Relaxed point defects in CdBeSe2 (I-42d)

Each is one defect in a periodic cell, named by the atoms that it adds and removes. Nearby atoms may have rearranged, and its site needn't be the most stable one. Unless it was free, the lattice is the bulk crystal's, which may come from another functional.

One Cd vacancy (Be16Cd15Se32, net moment 1.6 μB), relaxed in r2SCAN+rVV10:
63
Lattice="-11.4263 0 0 0 -11.4263 0 17.1395 17.1395 10.7337" pbc="T T T"
Be -2.821 -8.578 0.011
Cd -5.713 -5.713 0
Cd 0 -5.713 0.007
Be -8.605 -2.849 0.011
Se -1.727 -1.352 1.208
Se 1.727 1.352 1.208
Se -7.482 -7.158 1.347
Se -3.945 -4.268 1.347
Se -7.464 -1.44 1.344
Se -3.962 1.44 1.344
Se -1.758 -7.135 1.364
Se 1.758 -4.292 1.364
Cd -0.037 -2.774 2.584
Be -2.822 -0.011 2.622
Be 2.822 0.011 2.622
Cd 0.037 2.774 2.584
Be -2.841 -5.695 2.692
Be 2.841 -5.731 2.692
Cd -5.715 -2.858 2.702
Cd -5.711 2.858 2.702
Se -1.401 -4.582 4.008
Se 4.279 -4.634 4.031
Se -4.264 -1.092 4.018
Se 1.427 -1.09 4.007
Se -1.427 1.09 4.007
Se 4.264 1.092 4.018
Se -4.279 4.634 4.031
Se 1.401 4.582 4.008
Be 0 0 5.349
Cd 2.844 -2.854 5.353
Be 5.713 0 5.367
Cd -2.844 2.854 5.353
Cd 2.859 2.869 5.381
Be 0 5.713 5.367
Be 5.713 5.713 5.384
Cd 8.567 8.557 5.381
Se 1.079 1.434 6.703
Se 6.805 1.449 6.715
Se 4.623 4.287 6.727
Se 10.295 4.312 6.726
Se 1.132 7.114 6.726
Se 6.803 7.14 6.727
Se 4.621 9.977 6.715
Se 10.348 9.992 6.703
Be 11.409 2.873 8.042
Be 11.444 8.554 8.042
Cd 2.855 11.428 8.032
Cd 8.571 11.424 8.032
Be 5.724 2.891 8.112
Cd 8.487 5.676 8.15
Cd 2.94 5.75 8.15
Be 5.702 8.535 8.112
Se 12.848 3.955 9.37
Se 10.005 7.471 9.37
Se 7.153 9.675 9.39
Se 12.871 9.658 9.387
Se 4.273 13.178 9.39
Se 9.981 13.195 9.387
Se 7.065 3.987 9.525
Se 4.361 7.44 9.525
Cd 11.426 5.713 10.727
Be 8.562 8.534 10.723
Be 14.291 14.318 10.723
